Relaxed crystal structures

CdSbAs (I212121), relaxed in r2SCAN+rVV10:
{"group": "I2_12_12_1", "cell": {"a": 8.799, "b": 7.736, "c": 4.871}, "sites": [["Cd", "4c", 0, 0.25, 0.8829], ["As", "4a", 0.068, 0, 0.25], ["Sb", "4b", 0.25, 0.7792, 0]]}

CdSb2 (I4122), relaxed in r2SCAN:
{"group": "I4_122", "cell": {"a": 8.736, "c": 5.068}, "sites": [["Cd", "4b", 0, 0, 0.5], ["Sb", "8f", 0.045, 0.25, 0.125]]}
